Relaxed surfaces of Ag2HgSnSe2S2 (C2)

Miller indices refer to the conventional cell with roughly a = 13.5 Å, b = 6.0 Å, c = 6.0 Å, beta = 115.6°. A slab's termination, or an adsorbate's site, needn't be the most stable one. Unless it was free, the lattice is the bulk crystal's, which may come from another functional.

A (001) slab (12 Ag, 6 Hg, 12 S, 12 Se and 6 Sn atoms), relaxed in r2SCAN+rVV10 with the first 22 atoms held:
48
Lattice="7.272 0 0 2.706 10.5814 0 0 0 30.1242" pbc="T T F"
Se 7.106 1.419 11.724
Se 4.823 6.709 11.724
Hg 1.174 3.558 12.441
Hg 6.163 8.849 12.441
Se 3.649 3.065 13.159
Se 8.638 8.356 13.159
Ag 4.841 5.289 13.941
Ag 9.83 10.58 13.941
S 7.243 4.746 14.376
S 4.96 10.037 14.376
Sn 3.453 1.415 15.062
Sn 8.442 6.705 15.062
S 5.701 0.943 15.748
S 3.418 6.234 15.748
Ag 6.954 3.064 16.183
Ag 4.671 8.354 16.183
Se 2.118 2.404 16.965
Se 7.107 7.695 16.965
Hg 3.457 4.544 17.683
Hg 8.446 9.835 17.683
Se 5.933 4.051 18.4
Se 3.65 9.341 18.4
Se 1.398 1.984 7.626
Se 6.453 6.964 7.677
Hg 4.333 8.069 8.224
S 5.061 3.66 8.892
Ag 7.202 9.014 9.037
S 2.485 9.272 9.046
Ag 2.622 3.728 9.088
Sn 1.175 0.715 9.68
Sn 6.178 5.493 9.866
S 3.395 0.007 10.518
S 8.515 5.275 10.484
Ag 4.674 2.188 10.835
Ag 2.398 7.498 10.849
Ag 1.914 1.107 19.298
Ag 7.096 6.32 19.279
S 4.391 0.445 19.575
S 2.269 5.758 19.612
Sn 5.791 2.306 20.287
Sn 3.336 7.827 20.438
Ag 2.15 3.679 20.922
S 5.761 7.539 21.051
Ag 7.836 9.4 21.175
S 0.619 1.811 21.28
Hg 5.233 5.394 21.867
Se 4.41 3.139 22.336
Se 2.248 8.278 22.6

A (110) slab (12 Ag, 6 Hg, 12 S, 12 Se and 6 Sn atoms), relaxed in r2SCAN+rVV10 with the first 22 atoms held:
48
Lattice="7.272 0 0 -2.7043 10.6665 0 0 0 29.9987" pbc="T T F"
S 0.031 4.692 11.59
S 2.314 10.026 11.59
Hg 3.816 1.48 12.4
Hg -1.172 6.813 12.4
Se 1.34 0.866 13.017
Se 3.624 6.199 13.017
Ag 0.32 3.227 13.577
Ag 2.603 8.56 13.577
Se 5.156 2.58 14.37
Se 0.168 7.914 14.37
Sn 3.821 4.634 14.991
Sn -1.168 9.967 14.991
S 1.572 4.046 15.581
S 3.856 9.38 15.581
Ag 5.138 0.664 16.175
Ag 0.15 5.997 16.175
S 2.736 0.337 16.789
S 5.019 5.67 16.789
Hg 1.533 2.457 17.599
Hg 3.817 7.791 17.599
Se 6.329 1.843 18.217
Se 1.341 7.177 18.217
Se 5.868 5.151 7.553
Se 0.897 10.193 7.581
Hg 5.765 0.587 8.136
Se 2.241 6.835 8.773
Ag 3.065 1.638 8.871
Se 0.393 1.87 9.034
Ag 4.778 6.964 9.023
Sn 6.101 3.925 9.636
Sn 1.102 8.777 9.825
S -1.232 8.533 10.444
S 3.888 3.212 10.474
Ag 2.408 5.27 10.805
Ag -2.636 10.615 10.835
Ag 5.636 4.388 18.839
Ag 0.373 9.591 18.872
Se 3.054 3.561 19.482
Se -2.134 8.911 19.583
Sn 1.495 5.48 20.148
Sn 6.631 0.432 20.328
S 4.203 0.063 20.862
Ag 5.03 6.644 20.87
S -0.606 4.851 21.049
Ag 2.1 1.927 21.118
Hg 2.034 8.571 21.606
S 2.764 6.397 22.067
S 0.344 0.958 22.374

A (20-1) slab (12 Ag, 6 Hg, 12 S, 12 Se and 6 Sn atoms), relaxed in r2SCAN+rVV10 with the first 22 atoms held:
48
Lattice="7.3024 0 0 2.7555 10.5896 0 0 0 30.0466" pbc="T T F"
S 4.995 3.764 11.702
S 2.722 9.059 11.702
Hg 3.862 1.572 12.416
Hg 8.891 6.867 12.416
S 1.492 2.26 13.129
S 6.521 7.555 13.129
Ag 0.224 0.159 13.529
Ag 5.253 5.454 13.529
Se 5.104 0.545 14.487
Se 2.831 5.84 14.487
Sn 1.554 3.727 15.023
Sn 6.583 9.022 15.023
Se 6.444 4.256 15.56
Se 4.171 9.551 15.56
Ag 5.057 2.234 16.518
Ag 2.783 7.529 16.518
S 2.66 2.762 16.918
S 7.689 8.056 16.918
Hg 1.527 0.57 17.631
Hg 6.556 5.864 17.631
S 6.459 1.257 18.344
S 4.185 6.552 18.344
S 3.752 3.223 7.719
S 8.809 8.894 7.727
Hg 3.545 7.839 8.27
Ag 8.063 6.869 8.836
Ag 2.353 1.617 8.942
Se 7.133 1.702 8.896
Se 5.425 6.548 9.151
Sn 3.894 4.446 9.664
Sn 8.858 10.248 9.862
Se 1.5 5.102 10.447
Se 6.369 10.443 10.4
Ag 7.333 2.875 11.197
Ag 5.022 8.223 11.194
Ag 3.405 4.161 18.857
Ag 8.184 9.61 18.885
Se 8.062 4.796 19.544
Se 5.602 10.064 19.616
Sn 6.528 2.854 20.195
Sn 4.367 7.903 20.365
Se 9.117 8.18 20.928
Ag 2.691 1.666 20.954
Se 4.351 3.556 21.194
Ag 6.94 6.236 21.233
Hg 9.739 10.408 21.736
S 7.765 1.991 22.156
S 5.294 7.384 22.451

A (100) slab (8 Ag, 4 Hg, 8 S, 8 Se and 4 Sn atoms), relaxed in r2SCAN+rVV10 with the first 10 atoms held:
32
Lattice="5.7622 0 0 0 5.8017 0 0 0 38.5235" pbc="T T F"
Sn 2.95 0.115 16.246
Hg 0.079 3.015 16.246
S 4.274 4.492 17.647
Se 1.513 1.476 17.815
Ag 2.823 3.245 19.259
Ag 5.705 5.725 19.264
Se 4.394 1.692 20.708
S 1.393 4.478 20.876
Hg 2.96 0.153 22.278
Sn 0.069 3.054 22.278
Ag 0.068 0.042 8.329
Se 4.205 1.864 8.482
S 1.609 4.103 8.625
Hg 3.023 0.012 10.023
Sn 0.08 2.97 10.14
S 1.353 1.437 11.516
Se 4.462 4.391 11.754
Ag 2.825 2.742 13.017
Ag 5.753 0.37 13.335
Se 1.563 4.505 14.631
S 4.211 1.6 14.808
S 1.329 1.568 23.716
Se 4.444 4.465 23.892
Ag 2.872 2.799 25.189
Ag 5.706 0.426 25.506
Se 1.581 4.579 26.769
S 4.234 1.731 27.008
Sn 2.961 0.198 28.384
Hg 0.142 3.157 28.501
S 4.491 4.867 29.899
Se 1.324 1.305 30.042
Ag 2.949 3.126 30.195
